Relaxed structures from a DFT study of one Cl2 molecule on free-standing monolayer h-BN with a ten-atom hole (two fused rings) whose 8 rim atoms each carry one H; the relaxed defect's two sides differ

They can include metastable forms, forms that only their symmetry keeps from distorting, and reference structures, such as a clean host or a free molecule. Many lattices were held, and may come from another functional. Learned potentials proposed many of the starting structures, and made any amorphous part.

A sheet (43 B, 2 Cl, 8 H and 43 N atoms), relaxed in r2SCAN+rVV10:
96
Lattice="14.9898 8.6544 0 -14.9898 8.6544 0 0 0 14" pbc="T T F"
H 2.112 1.96 4.747
H -12.695 8.777 4.668
B 3.147 2.551 4.847
N -11.831 8.272 4.795
B -10.612 9.026 4.838
N -10.617 10.473 4.843
N 1.914 14.764 4.774
H 1.042 15.268 4.76
B 3.131 15.492 4.81
N -10.61 6.127 4.885
B -9.369 6.855 4.926
N -9.369 8.301 4.904
B -9.364 11.19 4.933
N 0.613 12.62 4.943
N 3.118 12.621 4.923
B 1.869 13.345 4.877
B 4.37 13.341 4.93
N 3.126 3.972 4.953
N 5.621 3.975 4.981
B -8.127 4.693 5.02
B 1.87 4.697 5.025
B 4.375 4.698 4.988
B 6.87 4.696 5.039
N -8.123 6.135 4.991
N 1.873 6.14 5.033
N 4.37 6.138 5.026
B -6.876 6.857 5.026
B 3.12 6.859 5.026
N -6.875 8.299 5.011
N 0.62 8.297 5.045
N 3.119 8.3 5.025
B -8.121 9.022 4.962
B -5.626 9.018 5.048
B 1.869 9.018 5.02
B 4.368 9.021 5.033
N -8.121 10.464 4.971
N -0.63 10.457 5.037
N 1.868 10.459 4.989
N 4.367 10.462 5.011
B -6.873 11.184 5.029
B 0.619 11.175 4.991
B 3.117 11.182 4.974
B 5.615 11.182 5.026
N 5.618 12.623 4.991
B -0.632 13.313 4.998
H -0.634 14.509 4.978
H 0.62 3.02 5.114
N -6.878 3.973 5.079
N -4.384 3.975 5.148
N 0.622 4.026 5.095
B -5.632 4.697 5.101
B -3.132 4.692 5.146
B -0.629 4.694 5.126
N -5.628 6.136 5.075
N -3.13 6.133 5.115
N -0.633 6.137 5.096
N 6.866 6.137 5.073
N 9.358 6.136 5.141
B -4.378 6.855 5.089
B -1.88 6.855 5.1
B 0.62 6.855 5.06
B 5.618 6.859 5.055
B 8.113 6.857 5.118
N -4.378 8.296 5.075
N -1.88 8.296 5.081
N 5.617 8.3 5.062
N 8.114 8.301 5.132
B -3.129 9.017 5.08
B -0.63 9.015 5.056
B 6.865 9.021 5.092
N -5.627 10.46 5.055
N -3.129 10.457 5.08
N 6.863 10.463 5.077
B -4.379 11.18 5.08
B -1.88 11.174 5.064
B 8.107 11.186 5.105
N -6.874 12.626 5.059
N -4.38 12.619 5.105
N -1.875 12.618 5.072
B -5.626 13.347 5.105
B -3.133 13.342 5.126
N -3.141 1.815 5.226
B -4.394 2.539 5.178
B -1.901 2.532 5.222
N -1.883 3.96 5.171
B 10.609 6.854 5.187
N 10.618 8.308 5.211
B 9.361 9.023 5.169
B 11.847 9.037 5.245
N 9.356 10.466 5.158
N -3.178 14.758 5.194
H -2.308 15.264 5.22
H -0.889 1.895 5.258
H 12.905 8.48 5.285
Cl -12.354 8.575 7.384
Cl -12.833 8.855 9.332

A sheet (43 B, 2 Cl, 8 H and 43 N atoms), relaxed in r2SCAN+rVV10:
96
Lattice="14.9898 8.6544 0 -14.9898 8.6544 0 0 0 14" pbc="T T F"
Cl -0.297 0.176 5.416
H 1.056 15.254 6.232
H -12.7 8.755 6.317
N -11.827 8.26 6.417
N 1.919 14.746 6.354
B 3.132 15.489 6.445
B 1.864 13.335 6.514
H -0.647 14.5 6.542
H 14.313 8.729 6.648
B -10.634 9.009 6.603
N 0.602 12.61 6.576
N 3.111 12.609 6.636
B -0.644 13.307 6.606
N 4.377 14.769 6.6
B -9.378 6.845 6.688
N -9.38 8.29 6.686
N 1.858 10.449 6.741
N -10.636 10.461 6.719
B 0.608 11.168 6.689
B 3.109 11.173 6.734
N -1.891 12.617 6.719
B 4.363 13.332 6.67
H 2.095 1.935 6.804
B 3.129 2.534 6.814
N -8.131 6.124 6.793
B -6.888 6.848 6.846
N -6.888 8.29 6.818
B -8.137 9.012 6.768
B -5.641 9.012 6.845
B -0.642 9.01 6.842
B 1.857 9.01 6.832
N -8.135 10.457 6.798
N -5.64 10.454 6.842
N -3.142 10.453 6.815
N -0.643 10.452 6.754
N 4.357 10.452 6.827
B -9.383 11.178 6.801
B -6.888 11.177 6.85
B -4.393 11.174 6.839
B -1.894 11.171 6.76
N 5.61 12.612 6.793
B -3.148 13.34 6.832
B 6.854 13.337 6.848
N 3.108 3.959 6.923
N 5.605 3.965 6.886
B 4.358 4.687 6.918
B 6.854 4.686 6.938
N -5.64 6.128 6.933
N 4.357 6.129 6.946
B -4.393 6.851 6.945
B 3.106 6.85 6.931
N -4.391 8.291 6.88
N -1.893 8.292 6.896
N 0.607 8.29 6.874
N 3.108 8.291 6.883
B -3.142 9.012 6.863
B 4.357 9.012 6.889
B 5.606 11.173 6.862
N -6.887 12.62 6.914
N -4.394 12.615 6.872
N -3.196 14.759 6.934
B -5.646 4.69 7.016
B 1.853 4.687 7.008
N -3.145 6.131 7.027
N -0.648 6.134 7.048
N 1.858 6.131 6.969
N 6.854 6.128 7.002
B 0.605 6.849 6.965
B 5.605 6.849 6.971
B -1.894 6.854 6.995
N 5.608 8.292 6.96
B 6.856 9.012 7.01
N 6.855 10.453 6.974
B 8.096 11.178 7.045
N 8.101 12.617 6.972
B -5.638 13.342 6.953
H -2.313 15.241 6.955
N 0.602 4.021 7.131
N 9.35 6.13 7.078
B 8.102 6.847 7.071
N 8.109 8.293 7.097
H 0.602 3.015 7.172
N -4.399 3.971 7.156
B -3.152 4.698 7.161
B -0.646 4.695 7.172
B 10.604 6.844 7.154
B 9.348 9.015 7.224
N 9.344 10.458 7.201
N -1.909 3.974 7.306
B 10.575 11.196 7.295
N 10.608 8.294 7.394
N -3.174 1.834 7.581
B -1.936 2.579 7.596
H -0.923 2.008 7.849
B 11.748 9.069 7.765
Cl 13.153 8.275 8.584

A sheet (43 B, 2 Cl, 8 H and 43 N atoms), relaxed in r2SCAN+rVV10:
96
Lattice="14.9898 8.6544 0 -14.9898 8.6544 0 0 0 14" pbc="T T F"
H 12.867 8.482 5.437
H -0.906 1.924 5.464
B 11.831 9.042 5.639
N -3.151 1.822 5.697
B -1.911 2.544 5.655
N -1.886 3.965 5.833
N 10.614 8.309 5.818
B -4.397 2.542 5.866
N -4.384 3.978 5.944
B -3.133 4.695 5.932
B -0.631 4.696 5.936
B 10.611 6.858 5.924
B 9.36 9.025 5.926
N 9.355 10.467 5.94
H -2.303 15.271 5.925
H 0.618 3.019 5.951
N 0.62 4.026 5.989
N -3.129 6.135 6.022
N -0.633 6.138 6.019
N 9.361 6.139 6.016
B -1.879 6.858 6.046
B 8.115 6.858 6.043
N 8.116 8.302 6.018
N -3.172 14.763 5.973
N -6.875 3.973 6.107
B -5.63 4.698 6.058
B 1.869 4.695 6.093
N -5.625 6.137 6.117
N 1.872 6.139 6.114
N 6.867 6.137 6.109
B -4.376 6.857 6.092
B 0.62 6.855 6.094
B 5.619 6.859 6.132
N -4.376 8.298 6.137
N -1.878 8.298 6.112
N 5.619 8.301 6.134
B -3.127 9.019 6.137
B 6.867 9.022 6.089
N 6.865 10.463 6.115
B 8.109 11.187 6.056
N -4.377 12.624 6.125
B -3.129 13.349 6.108
B -5.624 13.35 6.096
N 3.125 3.969 6.179
N 5.621 3.974 6.206
B -8.122 4.693 6.214
B 4.374 4.697 6.181
B 6.87 4.696 6.155
N 4.371 6.138 6.153
B -6.872 6.857 6.204
B 3.12 6.858 6.151
N -6.872 8.3 6.228
N 0.62 8.297 6.154
N 3.12 8.299 6.18
B -5.624 9.02 6.185
B -0.628 9.017 6.161
B 1.87 9.018 6.2
B 4.369 9.021 6.182
N -5.623 10.463 6.186
N -3.126 10.461 6.162
N -0.628 10.459 6.222
N 4.369 10.461 6.228
B -6.872 11.186 6.202
B -4.376 11.184 6.161
B -1.878 11.177 6.2
B 5.618 11.183 6.204
N -6.872 12.629 6.154
N -1.874 12.624 6.218
H 2.11 1.949 6.286
B 3.147 2.545 6.27
N -8.116 6.134 6.261
B -8.121 9.021 6.284
N -10.619 10.471 6.34
N -8.119 10.466 6.262
N 1.87 10.459 6.266
B -9.365 11.188 6.271
B 0.621 11.176 6.287
B 3.121 11.182 6.29
N 5.623 12.622 6.261
N -10.601 6.125 6.414
B -9.363 6.855 6.351
N -9.365 8.3 6.358
B -10.619 9.019 6.42
N 0.615 12.62 6.377
N 3.123 12.62 6.368
B -0.632 13.312 6.352
B 1.874 13.347 6.434
B 4.375 13.342 6.353
B -11.85 6.846 6.507
N -11.82 8.27 6.543
H -0.643 14.507 6.453
N 1.923 14.763 6.533
H -12.694 8.77 6.593
H 1.055 15.274 6.573
Cl -0.572 16.854 8.175
Cl -0.278 1.47 8.563

A sheet (43 B, 2 Cl, 8 H and 43 N atoms), relaxed in r2SCAN+rVV10:
96
Lattice="14.9898 8.6544 0 -14.9898 8.6544 0 0 0 14" pbc="T T F"
H -0.976 2.013 5.881
H 12.756 8.488 5.881
Cl 0.496 17.019 5.985
B -1.957 2.578 6.252
B 11.776 9.055 6.252
N 11.801 10.492 6.357
N -1.9 3.974 6.579
N 10.596 8.308 6.579
H 0.617 3.003 6.738
B -0.634 4.687 6.737
B 10.61 6.856 6.737
B 10.575 11.2 6.666
H -2.295 15.268 6.737
N -4.393 3.979 6.801
N 0.618 4.01 6.803
B -3.141 4.698 6.768
B 9.348 9.02 6.768
N 9.345 10.465 6.801
N -3.166 14.764 6.803
N -3.13 6.133 6.913
N -0.633 6.128 6.888
N 9.363 6.133 6.886
B 8.113 6.849 6.94
B -1.877 6.853 6.94
N 8.111 8.294 6.914
B -5.633 4.694 6.988
B 1.866 4.672 7.007
N 1.87 6.119 7.046
N 6.868 6.125 7.043
B 0.62 6.842 7.012
B -4.375 6.854 7.028
N -1.873 8.294 7.043
B 6.864 9.011 7.03
B 8.105 11.181 6.989
N -4.367 12.625 7.042
B -5.618 13.346 7.009
B -3.116 13.352 7.005
B 6.87 4.684 7.121
N -5.624 6.133 7.078
N 4.369 6.12 7.113
B 3.117 6.841 7.111
B 5.617 6.844 7.083
N -4.371 8.296 7.09
N 0.622 8.285 7.114
N 5.617 8.287 7.093
B -3.121 9.017 7.081
B -0.624 9.012 7.121
N -3.118 10.46 7.111
N 6.864 10.453 7.08
B -4.369 11.184 7.108
N -6.867 12.622 7.113
N 8.114 12.621 7.071
N 3.12 3.945 7.172
N 5.621 3.96 7.216
B 4.37 4.678 7.167
B -6.867 6.851 7.219
N -6.865 8.294 7.25
N 3.12 8.284 7.164
B -5.619 9.017 7.168
B 1.871 9.006 7.199
B 4.369 9.007 7.171
N -5.617 10.46 7.16
N -0.622 10.456 7.216
B -6.867 11.181 7.196
B -1.869 11.18 7.166
B 5.62 11.171 7.221
N -1.86 12.629 7.171
B 6.872 13.338 7.244
N -8.109 6.124 7.321
N 1.874 10.446 7.317
N 4.372 10.447 7.253
N -8.112 10.458 7.315
B -9.363 11.175 7.344
B 0.628 11.17 7.345
N 5.629 12.609 7.322
B 3.147 2.529 7.382
B -8.111 9.013 7.358
B 3.126 11.167 7.36
B -0.619 13.314 7.382
H 2.111 1.936 7.461
B -9.35 6.842 7.494
N -9.348 8.289 7.51
N -10.614 10.458 7.502
N 0.623 12.612 7.503
N 3.134 12.601 7.511
B 4.387 13.326 7.496
H -0.624 14.507 7.462
N 4.407 14.761 7.624
B -10.596 9.006 7.67
B 1.89 13.323 7.671
Cl -0.162 0.092 7.809
B 3.173 15.473 7.875
N -11.765 8.247 7.97
N 1.962 14.715 7.97
H -12.624 8.752 8.119
H 1.095 15.207 8.119

A sheet (43 B, 2 Cl, 8 H and 43 N atoms), relaxed in r2SCAN+rVV10:
96
Lattice="14.9898 8.6544 0 -14.9898 8.6544 0 0 0 14" pbc="T T F"
Cl 1.366 16.457 5.398
Cl 0.052 17.22 6.68
H 0.625 3.002 8.228
N 0.624 4.009 8.233
N 4.375 6.12 8.248
N 6.87 6.119 8.241
N 9.364 6.118 8.242
B 5.622 6.841 8.245
B 8.118 6.839 8.241
B 10.616 6.835 8.248
N 8.12 8.283 8.242
N -4.376 12.601 8.249
B -5.622 13.328 8.245
N -3.171 14.742 8.233
H -2.299 15.244 8.231
B -1.899 2.518 8.335
B 3.151 2.528 8.346
N -1.879 3.942 8.28
N -4.379 3.957 8.272
N 3.131 3.953 8.279
N 5.624 3.955 8.276
B -5.628 4.679 8.279
B -3.128 4.675 8.267
B -0.624 4.677 8.255
B 1.875 4.68 8.252
B 4.379 4.68 8.266
B 6.873 4.676 8.255
N -8.117 6.116 8.342
N -5.623 6.118 8.28
N -3.125 6.114 8.254
N -0.629 6.12 8.252
N 1.877 6.123 8.251
B -6.873 6.839 8.307
B -4.374 6.837 8.263
B -1.876 6.838 8.254
B 0.624 6.838 8.253
B 3.125 6.841 8.255
N -6.872 8.28 8.303
N -4.374 8.278 8.26
N -1.876 8.278 8.255
N 0.624 8.28 8.265
N 3.124 8.282 8.267
N 5.622 8.282 8.251
N 10.624 8.29 8.272
B -8.121 9.001 8.334
B -5.624 9 8.275
B -3.125 8.998 8.256
B -0.625 8.997 8.269
B 1.874 9.001 8.283
B 4.372 9.004 8.272
B 6.869 9.003 8.253
B 9.365 9.005 8.258
B 11.847 9.021 8.333
N -8.118 10.445 8.31
N -5.623 10.441 8.266
N -3.125 10.439 8.258
N -0.625 10.439 8.292
N 1.873 10.441 8.322
N 4.371 10.444 8.304
N 6.867 10.444 8.271
N 9.361 10.447 8.266
N 11.853 10.452 8.32
B -9.363 11.168 8.319
B -6.87 11.165 8.274
B -4.375 11.161 8.256
B -1.875 11.156 8.28
B 0.624 11.158 8.336
B 3.122 11.165 8.342
B 5.619 11.165 8.306
B 8.111 11.168 8.274
B 10.599 11.176 8.282
N -6.87 12.607 8.254
N -1.87 12.6 8.293
N 5.622 12.605 8.343
N 8.116 12.608 8.289
B -3.127 13.323 8.256
B 6.867 13.33 8.325
H -0.887 1.88 8.401
H 2.115 1.932 8.38
B -9.366 6.837 8.396
N -9.366 8.281 8.392
H 12.907 8.463 8.403
B -10.62 8.999 8.443
N -10.617 10.451 8.377
N 0.618 12.601 8.4
N 3.123 12.603 8.404
B -0.627 13.295 8.371
B 4.374 13.326 8.401
H -0.629 14.49 8.412
N 4.385 14.763 8.447
B 1.874 13.33 8.463
B 3.136 15.484 8.531
N -11.823 8.252 8.555
H -12.698 8.753 8.582
N 1.92 14.745 8.574
H 1.049 15.252 8.602
